Relaxed structures: Al3Mn on amorphous ZrO2

The learned potential PET-MAD made the oxide and the electrode by melting and quenching. DFT then relaxed the atoms toward forces of 0.1 eV/Å.

A periodic stack of oxide and electrode (Al59Mn19O84Zr42), relaxed in r2SCAN:
204
Lattice="10.5 0 0 0 10.5 0 0 0 26.7027" pbc="T T T"
Zr 2.14 2.63 0.099
Zr 2.194 8.007 0.063
Zr 9.711 0.338 0.202
Zr 9.8 5.708 0.442
Zr 7.476 2.995 0.525
O 3.331 4.151 0.59
O 0.875 9.478 0.771
O 1.016 6.621 0.945
O 6.249 9.922 0.932
O 3.664 6.612 0.985
O 0.809 4.039 1.097
O 3.445 9.187 1.139
O 0.706 1.509 1.165
O 3.364 1.34 1.271
O 6.254 7.266 1.311
O 6.043 4.469 1.407
O 8.71 4.381 1.56
O 8.649 1.637 1.695
O 6.058 1.864 1.746
O 8.867 9.591 1.811
O 9.086 6.853 2.024
Zr 2.322 5.246 2.096
Zr 2.023 0.043 2.153
Zr 4.534 7.95 2.5
Zr 7.286 0.189 2.552
Zr 7.31 5.909 2.569
Zr 10.333 2.811 2.714
O 3.835 4.521 3.208
Zr 5.35 3.19 3.343
O 2.865 6.952 3.391
Zr 9.507 8.318 3.43
O 1.368 1.658 3.501
O 5.9 9.27 3.489
O 0.672 4.505 3.563
O 3.285 9.694 3.638
O 5.589 6.57 3.703
O 0.722 9.578 3.713
O 7.141 4.23 3.857
O 6.494 1.282 4.217
O 8.002 7.081 4.239
O 3.994 1.944 4.263
O 9.434 1.822 4.405
O 8.374 9.715 4.43
O 0.345 7.24 4.744
Zr 4.738 0.159 4.778
Zr 2.159 8.284 4.964
Zr 0.584 0.756 5.133
Zr 4.065 5.845 5.133
Zr 6.486 8.021 5.209
O 5.146 3.917 5.434
O 4.315 8.076 5.352
O 2.517 4.44 5.537
Zr 0.648 5.343 5.497
Zr 7.91 0.928 5.793
Zr 7.319 4.463 5.906
O 9.237 4.875 5.929
O 6.276 9.938 6.162
O 1.492 2.093 6.35
Zr 3.531 2.875 6.296
O 6.174 6.234 6.304
O 1.758 9.805 6.268
O 3.98 0.736 6.539
O 7.385 2.621 6.57
O 9.829 0.848 6.922
Al 2.913 10.299 7.623
Al 0.49 2.095 7.882
Al 2.973 6.2 8.023
Al 6.14 9.458 7.964
Al 5.741 6.684 8.068
Al 9.024 0.049 8.382
Al 0.818 4.739 8.603
Al 8.269 7.997 8.91
Al 4.931 4.31 9.002
Al 3.224 2.312 9.189
Al 3.791 8.498 9.291
Al 6.979 0.483 9.839
Al 1.724 0.223 9.997
Al 7.122 3.123 10.105
Mn 0.856 2.564 10.174
Al 7.438 5.83 10.204
Mn 9.209 1.606 10.29
Al 10.203 6.568 10.319
Al 9.496 4.064 10.481
Al 2.637 4.564 10.548
Al 9.959 9.403 10.521
Al 6.228 8.394 10.778
Al 4.424 0.369 10.937
Al 4.482 6.31 10.963
Al 1.724 8.191 11.249
Mn 4.773 2.891 11.273
Mn 2.506 2.161 11.652
Mn 4.004 8.627 11.75
Mn 6.372 1.602 11.94
Al 8.393 0.09 12.215
Al 0.242 1.195 12.214
Al 0.933 4.163 12.458
Al 8.389 7.706 12.499
Al 8.471 2.774 12.585
Mn 9.166 5.323 12.568
Mn 2.486 6.186 12.684
Al 6.724 5.547 12.777
Mn 0.294 6.868 12.825
Al 2.404 10.281 12.848
Mn 10.407 9.071 13.073
Al 5.775 9.657 13.138
Al 3.65 4.046 13.156
Al 4.332 1.54 13.495
Al 4.715 7.219 13.493
Al 6.16 3.308 13.949
Mn 1.786 1.987 13.989
Mn 6.956 1.026 14.13
Al 2.117 8.06 14.249
Mn 9.618 1.105 14.34
Al 10.044 3.436 14.504
Mn 0.516 5.674 14.572
Al 8.383 9.52 14.552
Mn 3.222 5.807 14.748
Mn 0.646 10.126 14.794
Al 8.303 5.421 14.965
Mn 5.558 5.489 15.015
Al 6.822 7.551 15.22
Al 10.072 7.705 15.333
Mn 4.229 3.17 15.436
Al 1.943 3.878 15.598
Al 3.001 0.863 15.716
Mn 5.486 1.469 15.821
Al 8.186 1.84 16.205
Al 4.315 7.686 16.273
Al 0.426 1.688 16.422
Al 6.743 9.907 16.534
Al 6.436 3.827 16.721
Al 1.77 6.405 16.713
Al 1.764 9.147 16.988
Al 10.152 4.706 17.054
Al 4.113 5.09 17.098
Al 9.549 9.814 17.094
Al 4.308 10.191 17.644
Al 4.24 2.562 17.937
Al 10.319 7.328 18.206
Al 2.028 1.117 18.366
Al 6.659 1.609 18.358
Al 2.015 4.139 18.426
O 10.237 6.87 19.963
O 1.827 0.776 20.101
O 7.19 1.322 20.079
O 1.78 4.59 20.245
O 2.91 7.679 20.203
O 10.24 2.728 20.492
O 8.331 4.284 20.582
O 4.713 4.983 20.581
O 6.834 7.026 20.628
Zr 2.981 9.553 20.656
Zr 10.195 4.964 20.918
O 5.079 9.784 20.853
Zr 1.702 2.55 21.075
Zr 6.563 5.141 21.163
Zr 3.216 6.026 21.254
Zr 8.484 2.269 21.367
Zr 5.481 1.24 21.558
O 3.656 2.148 21.613
O 1.107 9.409 21.624
Zr 10.216 7.983 21.705
O 8.485 8.946 21.683
Zr 6.404 8.504 21.785
O 6.516 3.027 21.865
O 1.334 6.554 22.286
O 9.24 6.211 22.473
O 4.641 7.349 22.489
O 0.377 3.962 22.627
O 6.813 0.059 22.66
O 9.513 0.999 22.784
O 3.306 9.694 22.824
O 2.951 4.557 22.866
O 1.597 1.652 23.048
O 6.648 5.279 23.188
O 8.456 3.152 23.443
O 5.168 1.827 23.554
Zr 8.495 9.895 23.642
Zr 1.386 10.117 23.581
Zr 3.384 2.708 23.738
O 10.242 8.773 23.711
O 7.289 8.061 23.872
Zr 1.395 5.41 23.952
Zr 6.485 3.321 24.077
Zr 10.23 2.478 24.203
Zr 8.183 6.13 24.243
Zr 4.058 8.215 24.232
O 4.654 4.077 24.899
O 1.559 3.464 24.979
O 2.664 6.67 25.029
O 0.306 0.632 25.131
O 10.096 5.401 25.072
O 2.358 9.137 25.096
O 5.176 9.585 25.338
O 3.341 1.551 25.474
O 5.388 7.018 25.469
O 7.219 4.56 25.677
O 8.258 9.908 25.701
O 6.321 1.993 25.85
O 9.155 2.337 26.003
O 8.368 6.997 26.138
Zr 6.789 8.404 26.27
Zr 4.969 5.299 26.495
Zr 4.934 0.738 26.64

A periodic stack of oxide and electrode (Al59Mn19O84Zr42), relaxed in r2SCAN:
204
Lattice="10.5 0 0 0 10.5 0 0 0 25.8406" pbc="T T T"
Zr 0.551 10.234 0.007
Zr 6.375 8.131 0.11
Zr 7.722 1.335 0.255
Zr 4.058 10.26 0.376
O 6.274 10.281 0.576
Zr 3.552 3.12 0.66
O 9.595 2.16 0.888
O 7.341 3.36 0.881
O 1.754 2.195 1.104
O 10.151 4.647 1.131
O 4.564 8.409 1.115
O 5.977 6.304 1.255
Zr 9.571 6.655 1.323
O 8.016 8.15 1.406
O 2.271 10.017 1.516
O 4.422 1.384 1.753
O 2.287 6.957 1.831
O 10.421 10.393 2.005
O 3.966 4.5 2.096
Zr 8.852 3.454 2.345
Zr 4.216 6.725 2.338
O 7.766 1.125 2.357
O 8.435 5.558 2.734
Zr 8.593 9.597 2.703
Zr 1.385 1.3 2.858
O 10.181 7.8 2.856
Zr 1.618 8.49 2.889
Zr 5.821 0.917 3.332
O 10.451 2.618 3.444
O 3.651 8.245 3.61
O 6.707 9.556 3.603
O 5.828 2.883 3.908
O 2.689 2.486 4.014
Zr 4.086 4.085 4.101
O 5.201 5.878 4.187
O 1.863 10.245 4.181
O 8.389 3.65 4.461
O 2.594 5.356 4.462
O 9.303 9.657 4.528
Zr 8.435 5.776 4.748
O 4.349 0.483 4.896
O 7.196 1.053 5.02
O 1.407 8.046 5.161
O 7.548 7.479 5.348
O 10.268 5.353 5.371
Zr 3.546 9.069 5.42
Zr 10.327 3.18 5.464
O 0.729 1.355 5.741
Zr 7.359 9.638 5.68
Zr 6.843 2.832 5.827
Zr 2.881 1.65 5.886
Zr 0.372 9.761 5.891
Zr 1.73 6.124 6.038
Zr 5.623 6.772 6.028
O 4.515 3.112 6.119
O 5.492 8.822 6.108
O 7.006 5.043 6.194
O 3.617 7.142 6.292
O 1.601 3.737 6.456
O 8.887 2.847 6.839
O 8.987 9.835 6.88
O 2.521 10.245 6.865
Al 4.704 3.295 7.994
Al 6.7 4.943 8.097
Al 1.979 3.601 8.228
Al 9.574 0.187 8.274
Al 6.554 0.97 8.315
Al -0.001 7.266 8.484
Al 8.776 3.007 8.642
Al 1.734 10.352 8.551
Al 2.801 6.099 8.861
Al 5.714 7.194 9.164
Al 8.086 8.4 9.673
Al 4.067 1.57 9.953
Al 0.767 2.001 10.003
Al 0.401 4.805 10.059
Al 8.347 5.332 10.057
Al 4.182 9.279 10.085
Mn 8.591 1.082 10.197
Al 1.818 8.123 10.285
Al 6.645 2.613 10.369
Al 10.269 9.801 10.543
Al 6.558 10.303 10.688
Al 5.542 5.084 10.773
Al 3.055 4.316 10.905
Mn 2.21 0.123 10.962
Mn 3.892 6.878 10.956
Mn 9.215 2.963 11.153
Al 9.876 7.316 11.281
Mn 2.675 2.05 12.071
Mn 4.903 2.841 12.139
Mn 8.32 9.327 12.137
Al 5.682 8.051 12.196
Al 4.497 0.306 12.297
Mn 1 3.63 12.302
Mn 9.728 5.091 12.303
Mn 3.209 8.596 12.326
Al 0.024 1.087 12.388
Al 7.43 4.168 12.392
Al 1.721 6.236 12.422
Mn 0.842 8.846 12.519
Al 7.673 1.341 12.572
Al 7.829 6.749 12.752
Mn 5.534 5.429 13.22
Al 3.177 4.259 13.529
Al 2.093 0.099 13.647
Al 9.372 3.079 13.782
Mn 3.891 6.782 13.794
Al 10.166 6.934 13.968
Al 7.103 9.637 14.133
Mn 1.382 2.386 14.224
Mn 1.955 8.169 14.199
Al 9.824 9.561 14.251
Al 3.971 1.903 14.378
Al 6.375 3.113 14.393
Mn 0.656 4.72 14.452
Al 4.345 9.321 14.555
Mn 8.276 5.21 14.704
Al 6.236 7.022 14.857
Mn 2.19 6.098 15.185
Al 4.648 4.96 15.576
Al 10.274 1.292 15.783
Al 8.421 7.623 15.941
Al 2.246 3.625 16.142
Al 5.965 1.039 16.245
Mn 6.156 9.07 16.202
Al 2.331 0.908 16.334
Al 9.706 3.884 16.394
Al 0.169 6.263 16.523
Al 4.29 7.501 16.525
Al 1.839 8.406 16.705
Al 8.291 10.126 16.687
Al 6.955 4.211 16.805
Al 2.911 5.682 17.527
Al 4.185 9.911 17.483
Al 8.277 2.064 17.622
Al 4.506 2.972 17.568
Al 0.222 10.049 17.794
Al 8.636 5.874 17.984
Al 6.574 7.635 17.995
O 2.566 5.713 19.241
O 3.801 9.496 19.217
O 4.692 3.359 19.329
O 8.49 1.885 19.447
O 0.557 0.169 19.462
Zr 7.536 10.211 19.542
O 1.474 3.485 19.583
O 9.429 6.235 19.579
O 6.566 8.345 19.681
O 5.911 0.971 20.027
Zr 0.034 2.153 20.025
Zr 3.504 7.5 19.997
Zr 0.657 5.364 20.056
Zr 6.696 3.139 20.297
O 9.066 8.885 20.335
O 1.579 7.829 20.627
Zr 4.111 0.314 20.716
Zr 7.933 7.08 20.671
Zr 3.311 3.874 20.814
O 4.415 5.936 20.938
O 2.795 1.78 21.019
O 9.913 3.917 21.004
O 7.236 5.066 21.075
Zr 0.39 9.453 21.13
O 1.82 5.149 21.662
O 4.319 8.803 21.694
O 10.368 1.139 21.754
O 5.217 3.552 21.814
O 7.746 2.53 21.939
O 7.497 10.35 21.869
O 6.536 7.483 22.153
O 2.163 10.047 22.193
O 9.091 6.473 22.428
O 4.687 0.764 22.661
Zr 8.793 4.269 22.702
Zr 5.593 5.809 22.652
Zr 6.109 9.358 22.915
O 3.02 3.343 23.003
O 9.938 9.401 22.987
Zr 8.816 0.878 23.116
Zr 2.51 1.334 23.274
O 3.683 6.48 23.408
Zr 2.942 8.44 23.389
Zr 5.432 2.554 23.609
O 6.892 4.387 23.664
Zr 1.99 5.325 23.666
O 1.243 7.307 23.665
O 0.044 4.715 23.913
Zr 9.447 7.701 24.019
O 9.112 2.724 24.128
O 6.848 1.272 24.204
O 7.564 8.702 24.25
O 0.932 1.461 24.5
O 4.777 9.101 24.464
O 5.905 6.585 24.574
O 2.368 9.817 24.821
O 3.867 1.566 24.931
O 9.123 0.189 25.161
O 5.033 3.814 25.232
O 2.177 4.23 25.415
O 8.469 6.271 25.402
Zr 0.24 3.269 25.475
Zr 6.69 5.05 25.693
O 10.423 8.253 25.827

A periodic stack of oxide and electrode (Al59Mn19O84Zr42), relaxed in r2SCAN:
204
Lattice="10.5 0 0 0 10.5 0 0 0 26.095" pbc="T T T"
O 4.343 0.052 0.054
O 8.736 4.479 0.138
Zr 3.402 8.781 0.07
Zr 8.045 9.57 0.095
Zr 1.852 5.748 0.321
O 0.739 0.783 0.613
Zr 1.957 2.416 0.718
Zr 7.596 2.848 0.659
O 8.456 0.992 0.927
O 4.477 7.005 0.925
O 6.093 4.542 1.008
O 5.817 1.954 1.173
O 2.094 7.59 1.384
O 6.442 9.258 1.379
O 7.583 6.704 1.511
O 0.156 6.013 1.668
O 2.453 4.323 1.799
O 9.221 9.131 1.858
Zr 4.536 3.687 1.969
O 3.453 1.732 2.059
Zr 5.189 0.255 2.228
O 3.77 9.322 2.238
Zr 9.958 0.681 2.304
Zr 8.922 5.28 2.29
O 8.518 3.232 2.507
Zr 0.42 7.928 2.614
O 0.864 2.183 2.655
Zr 7.371 8.267 2.993
Zr 3.728 7.482 3.137
O 0.94 9.9 3.076
O 3.983 5.394 3.487
O 9.218 7.08 3.514
O 6.763 10.307 3.556
Zr 2.284 1.119 3.735
O 5.569 3.358 3.68
O 5.732 7.257 3.657
O 1.734 6.939 3.929
O 10.35 4.505 4.046
Zr 1.877 4.638 4.002
O 9.219 1.053 4.188
O 4.298 0.642 4.262
O 7.792 5.036 4.312
O 2.797 2.958 4.429
Zr 8.973 3.084 4.724
Zr 5.76 5.288 4.746
O 7.857 8.515 5.012
O 3.522 8.353 5.053
Zr 7.696 0.061 5.345
O 7.281 2.177 5.524
Zr 5.194 2.282 5.463
O 1.833 0.491 5.574
Zr 8.624 6.648 5.558
O 2.198 5.202 5.93
O 5.136 4.121 6.184
O 10.497 7.077 6.248
Zr 2.033 7.304 6.207
Zr 3.677 10.104 6.169
O 6.734 6.311 6.341
O 5.865 0.127 6.414
O 10.167 2.412 6.407
O 9.25 9.976 6.641
O 3.807 1.7 6.801
Zr 0.393 0.533 7.105
O 1.914 9.155 7.206
Al 2.499 4.76 7.657
Al 9.916 3.623 7.815
Al 10.156 6.386 7.975
Al 7.061 6.473 8.13
Al 8.678 9.068 8.166
Al 5.897 0.166 8.28
Al 4.029 6.675 8.507
Al 3.647 1.516 8.569
Al 2.863 9.233 8.772
Al 7.919 1.977 9
Al 5.097 4.045 8.989
Mn 1.086 4.522 9.526
Mn 1.532 6.57 9.472
Al 1.154 1.85 9.575
Al 5.534 8.476 9.726
Mn 9.665 0.293 9.838
Mn 7.566 10.189 9.97
Mn 5.593 1.879 10.099
Mn 5.833 6.085 10.144
Al 7.526 4.303 10.187
Al 10.301 8.303 10.224
Mn 9.664 3.251 10.315
Mn 3.116 7.793 10.6
Al 3.347 5.383 10.82
Al 3.321 2.657 10.883
Al 9.828 5.726 10.931
Al 7.674 7.741 10.968
Al 4.048 10.351 11.056
Al 1.517 9.939 11.213
Al 7.711 1.713 11.57
Al 5.459 3.998 11.719
Mn 6.362 9.882 11.811
Al 10.412 1.503 11.863
Al 1.107 3.919 11.972
Al 8.922 9.863 12.139
Al 1.449 6.963 12.158
Al 5.145 7.342 12.178
Mn 9.16 3.662 12.503
Mn 2.285 1.401 12.715
Al 7.444 5.747 12.699
Al 4.973 1.499 12.759
Mn 9.585 7.53 12.767
Mn 10.126 5.432 13.424
Mn 7.169 8.428 13.408
Al 3.149 3.633 13.563
Al 0.831 10.281 13.793
Al 7.149 2.988 13.883
Al 4.776 9.369 13.934
Mn 9.248 1.519 14.015
Mn 0.79 2.45 13.962
Al 6.999 0.327 14.058
Al 5.377 4.796 14.34
Al 3.404 6.756 14.324
Mn 5.901 7.105 14.535
Al 0.694 7.5 14.632
Mn 1.311 4.997 14.655
Al 9.109 9.353 14.762
Al 3.019 1.146 14.988
Al 8.493 6.702 14.955
Al 9.471 3.78 15.176
Al 2.731 9.2 16.001
Al 7.987 1.583 16.213
Al 6.787 8.642 16.17
Al 0.116 0.719 16.257
Al 1.308 3.076 16.413
Al 3.389 4.803 16.407
Al 5.171 0.295 16.519
Mn 2.153 6.981 16.468
Al 5.683 3.248 16.623
Al 6.54 5.798 16.62
Al 0.155 5.642 16.858
Al 0.323 8.473 17.137
Al 4.431 7.358 17.2
Al 3.476 2.089 17.593
Al 8.299 3.993 17.649
Al 8.571 7.135 17.692
Al 8.604 9.945 17.659
Al 2.158 6.456 18.683
Zr 6.329 1.566 18.997
O 4.955 7.086 19.019
O 8.009 0.153 19.229
O 7.932 3.108 19.221
Zr 4.857 4.763 19.45
O 2.846 4.937 19.525
O 5.052 2.865 20.226
O 1.493 6.961 20.243
O 0.35 10.094 20.188
O 5.455 0.064 20.325
O 0.353 3.097 20.336
Zr 5.566 8.489 20.346
O 7.683 8.195 20.372
Zr 8.908 9.882 20.892
O 2.775 0.159 20.982
Zr 8.86 3.466 20.977
Zr 1.347 4.802 21.019
O 9.856 5.363 20.987
Zr 1.012 1.307 21.177
O 7.366 5.012 21.157
Zr 1.755 8.767 21.256
O 3.805 8.156 21.364
O 4.976 5.358 21.524
Zr 4.302 1.442 21.6
O 9.35 1.431 21.636
Zr 8.434 6.686 21.59
O 2.508 2.555 21.855
O 9.939 8.221 21.866
O 6.784 2.283 21.96
O 6.103 7.749 22.28
O 2.721 5.197 22.391
O 7.705 10.06 22.569
Zr 6.201 4.172 22.749
O 0.874 10.315 22.751
Zr 3.996 6.703 22.914
O 0.647 4.018 23.037
O 1.898 7.653 22.953
O 8.415 3.755 23.11
O 4.852 0.379 23.314
O 4.5 2.984 23.338
Zr 7.993 1.485 23.425
O 9.04 6.407 23.515
Zr 6.08 9.198 23.696
Zr 2.552 3.735 23.874
Zr 0.122 7.891 23.879
O 5.794 5.598 24.181
Zr 9.786 4.614 24.424
O 9.664 1.786 24.501
O 4.423 8.138 24.469
Zr 0.684 0.412 24.677
O 2.257 1.721 24.711
O 6.746 2.731 24.786
O 3.065 5.601 24.824
O 6.919 0.243 24.923
O 9.617 9.373 24.898
Zr 4.952 1.677 25.044
O 0.385 6.34 25.129
O 7.066 8.062 25.136
O 1.703 9.086 25.189
O 1.069 3.912 25.647
O 3.81 3.145 25.99
Zr 6.108 6.401 26.065

A periodic stack of oxide and electrode (Al59Mn19O84Zr42), relaxed in r2SCAN:
204
Lattice="10.5 0 0 0 10.5 0 0 0 26.6866" pbc="T T T"
O 4.747 2.491 0.013
Zr 7.113 5.609 0.431
Zr 9.059 8.978 0.389
Zr 3.823 7.295 0.497
O 2.771 0.522 0.578
Zr 9.886 3.964 0.576
O 5.053 8.985 0.626
O 1.193 2.721 0.702
O 8.829 2.066 0.812
O 2.09 8.177 1.054
Zr 6.717 2.251 1.243
O 5.302 6.138 1.218
O 7.539 7.715 1.228
O 0.186 10.391 1.179
O 0.786 5.155 1.323
O 3.236 3.951 1.711
O 10.021 7.8 1.754
O 5.396 0.826 1.996
O 6.307 4.081 1.959
O 8.532 5.304 1.979
O 8.098 10.134 1.959
Zr 2.092 9.875 2.211
Zr 6.216 9.303 2.378
Zr 1.177 6.744 2.476
Zr 9.55 1.111 2.569
O 9.999 3.205 2.746
O 3.411 6.759 2.695
Zr 1.618 3.27 2.881
Zr 4.511 4.929 2.932
O 1.243 1.113 3.209
O 7.614 2.031 3.196
Zr 8.575 7.224 3.181
O 4.052 9.53 3.212
Zr 7.887 4.075 3.575
O 6.542 7.771 3.667
O 1.659 8.63 3.71
O 1.725 5.051 3.762
O 3.84 2.924 3.912
O 10.409 6.774 4.045
Zr 4.569 0.969 4.194
O 6.005 4.512 4.293
O 6.428 10.311 4.32
O 9.534 0.819 4.602
Zr 3.413 7.74 4.645
O 8.229 5.75 4.67
O 8.786 8.552 4.777
O 3.852 5.562 4.999
O 2.964 0.513 5.248
O 1.198 2.992 5.181
Zr 1.033 0.989 5.39
Zr 7.699 1.27 5.461
O 8.268 3.292 5.485
O 5.699 1.989 5.614
Zr 6.818 8.519 5.686
Zr 1.785 4.948 5.805
O 4.858 8.28 5.829
Zr 4.927 3.889 5.88
O 1.903 7.112 5.886
Zr 10.351 7.726 5.901
O 0.432 9.688 6.402
O 10.428 5.573 6.526
Zr 8.449 5 6.643
O 7.089 10.215 6.784
O 8.04 7.208 6.92
O 3.164 3.945 7.033
O 6.313 4.818 6.974
Al 0.342 10.024 8.185
Al 6.553 0.508 8.342
Al 8.941 1.858 8.449
Al 3.365 3.033 8.659
Al 3.646 0.377 8.802
Al 6.206 4.979 8.767
Al 7.761 7.301 8.776
Al 2.447 8.343 9.196
Al 1.065 1.683 9.456
Al 4.997 7.171 9.451
Al 10.265 7.781 9.461
Al 8.709 4.359 9.629
Al 6.45 2.754 10.003
Al 8.462 10.056 10.108
Al 5.568 9.621 10.298
Al 1.541 4.096 10.419
Al 4.184 4.581 10.695
Al 4.256 1.499 11.236
Al 0.451 10.161 11.224
Al 9.382 2.054 11.317
Mn 3.18 6.898 11.284
Al 10.174 5.66 11.362
Mn 1.256 7.698 11.419
Al 6.552 5.961 11.544
Al 2.966 9.518 11.537
Mn 4.921 7.825 11.974
Mn 7.83 3.95 12.126
Al 9.485 8.127 12.076
Al 6.854 1.105 12.175
Mn 5.698 3.357 12.394
Mn 1.99 5.497 12.429
Al 7.16 8.825 12.377
Mn 5.045 9.911 12.82
Al 2.836 3.225 12.989
Mn 9.036 10.495 12.99
Al 4.412 5.557 13.199
Mn 3.164 0.585 13.401
Al 0.694 1.322 13.517
Al 0.043 4.066 13.473
Al 8.454 5.974 13.512
Mn 0.415 6.737 13.636
Mn 0.631 9.11 13.603
Mn 4.896 1.849 13.773
Al 2.987 7.978 13.799
Al 8.413 2.242 13.955
Al 5.8 7.728 14.334
Mn 7.119 10.43 14.333
Al 6.666 4.308 14.392
Al 8.701 8.334 14.673
Mn 2.028 10.081 14.923
Al 2.269 5.463 14.982
Mn 4.333 3.759 15.097
Al 4.671 10.068 15.294
Al 9.976 0.075 15.575
Al 2.764 1.806 15.577
Mn 5.047 5.771 15.682
Al 9.869 5.807 15.74
Al 6.185 1.889 15.834
Al 1.013 7.97 15.829
Mn 7.277 6.107 15.966
Al 0.499 3.198 16.217
Al 8.296 3.603 16.332
Mn 3.482 8.236 16.468
Mn 2.889 3.875 16.759
Al 5.872 7.821 16.974
Al 7.303 10.217 16.969
Al 8.673 7.909 17.329
Al 2.119 10.276 17.365
Al 5.458 4.088 17.452
Al 3.408 6.065 17.486
Al 9.275 1.657 17.918
Al 8.457 5.479 18.039
Al 0.813 5.26 18.052
Al 3.437 2.092 18.235
Al 4.628 9.767 18.155
Al 1.889 7.894 18.397
Al 10.188 9.692 18.367
Al 6.265 1.708 18.515
O 8.07 5.152 19.718
O 0.471 4.851 19.977
O 4.536 9.263 19.996
O 2.951 2.351 20.103
O 2.06 7.782 20.22
O 10.345 9.609 20.162
O 3.958 5.543 20.277
Zr 2.39 4.259 20.377
Zr 6.127 5.166 20.519
O 6 7.24 20.556
Zr 3.711 0.574 20.654
O 7.802 0.139 21
Zr 9.669 0.972 20.984
O 8.37 2.651 21.099
Zr 3.916 7.407 21.147
Zr 9.278 4.419 21.207
Zr 6.409 9.188 21.2
Zr 0.826 8.692 21.668
O 0.308 2.621 21.801
O 5.594 3.582 21.766
O 5.295 0.541 21.88
O 2.479 10.087 21.946
Zr 6.777 1.875 22.097
O 7.474 5.268 22.153
O 2.301 4.529 22.444
O 4.873 8.647 22.573
O 10.376 10.317 22.592
O 4.762 6.101 22.763
O 2.403 7.579 22.848
O 10.009 7.698 22.853
O 7.389 8.557 22.907
O 9.833 4.769 23.121
O 8.01 0.754 23.522
Zr 0.91 3.449 23.547
Zr 6.088 4.719 23.639
Zr 3.177 9.361 23.803
O 6.984 2.94 23.874
Zr 9.052 9.427 23.895
Zr 3.171 5.892 24.102
Zr 6.049 8.223 24.435
Zr 10.07 6.321 24.507
O 4.287 4.248 24.572
O 1.242 5.287 24.711
O 4.835 10.101 24.741
O 2.134 2.431 24.912
O 1.793 10.158 24.891
O 3.936 7.704 25.019
O 6.484 6.274 25.102
Zr 8.166 1.897 25.235
O 10.085 2.815 25.243
O 10.013 8.158 25.393
O 7.558 8.942 25.459
O 9.537 0.21 25.573
Zr 0.917 1.031 26.089
O 9.13 5.583 26.084
O 6.734 0.946 26.313
O 3.133 5.652 26.261
Zr 3.148 3.587 26.37
O 7.429 3.703 26.373
Zr 4.694 0.435 26.576
